Relaxed structures: Fm-3m Ir(110) on Fm-3m Fe3Si(110)

2 cells of Ir(110) on 1 of Fe3Si(110), with [001] along [1-10]; the film is strained by +3.5% and +3.5% in the plane and −1.4% along its normal. The learned potential PET-MAD placed the film on the substrate, for up to three pairs of terminations. DFT then relaxed up to 6 Å on each side of the interface, with the rest of the substrate held and the rest of the film rigid, and the same atoms of each slab alone.

The interface (Fe18Ir18Si6), relaxed in r2SCAN+rVV10:
42
Lattice="3.9658 0 0 0 5.6085 0 0 0 35.84" pbc="T T F"
Si 1.983 0 6.728
Fe 0 1.402 6.728
Fe 1.983 2.804 6.728
Fe 0 4.206 6.728
Fe 0 0 8.711
Fe 1.983 1.402 8.711
Si 0 2.804 8.711
Fe 1.983 4.206 8.711
Si 1.983 0 10.694
Fe 0 1.402 10.694
Fe 1.983 2.804 10.694
Fe 0 4.206 10.694
Fe 3.965 -0.001 12.695
Fe 1.982 1.41 12.652
Si 3.965 2.804 12.722
Fe 1.982 4.198 12.652
Si 1.981 5.608 14.549
Fe 1.981 2.803 14.588
Fe 3.964 1.408 14.77
Fe 3.964 4.198 14.77
Fe 1.982 1.386 16.512
Fe 1.982 4.219 16.511
Fe 3.964 5.607 16.765
Si 3.964 2.803 16.939
Ir 1.98 2.802 18.567
Ir 1.98 5.606 18.597
Ir 3.963 1.377 19.856
Ir 3.963 4.227 19.856
Ir 1.98 2.802 21.178
Ir 1.98 5.606 21.194
Ir 3.964 1.403 22.521
Ir 3.964 4.201 22.521
Ir 1.98 2.802 23.863
Ir 1.98 5.606 23.863
Ir 3.963 1.4 25.176
Ir 3.963 4.204 25.176
Ir 1.983 2.803 26.526
Ir 1.983 5.607 26.526
Ir 0.001 1.4 27.94
Ir 0.001 4.204 27.94
Ir 1.984 0.001 29.063
Ir 1.984 2.805 29.063

The strained slab of Fm-3m Ir(110) alone (Ir18), relaxed in r2SCAN+rVV10:
18
Lattice="3.9658 0 0 0 5.6085 0 0 0 24" pbc="T T F"
Ir 1.98 0 6.835
Ir 1.98 2.802 6.835
Ir 3.963 1.402 7.944
Ir 3.963 4.206 7.944
Ir 1.98 0 9.368
Ir 1.98 2.804 9.368
Ir 3.963 1.402 10.677
Ir 3.963 4.206 10.677
Ir 1.98 -0.001 12.004
Ir 1.98 2.804 12.004
Ir 3.963 1.402 13.317
Ir 3.963 4.207 13.317
Ir 1.983 0 14.666
Ir 1.983 2.805 14.666
Ir 0 1.402 16.08
Ir 0 4.206 16.08
Ir 1.983 0.003 17.204
Ir 1.983 2.807 17.204
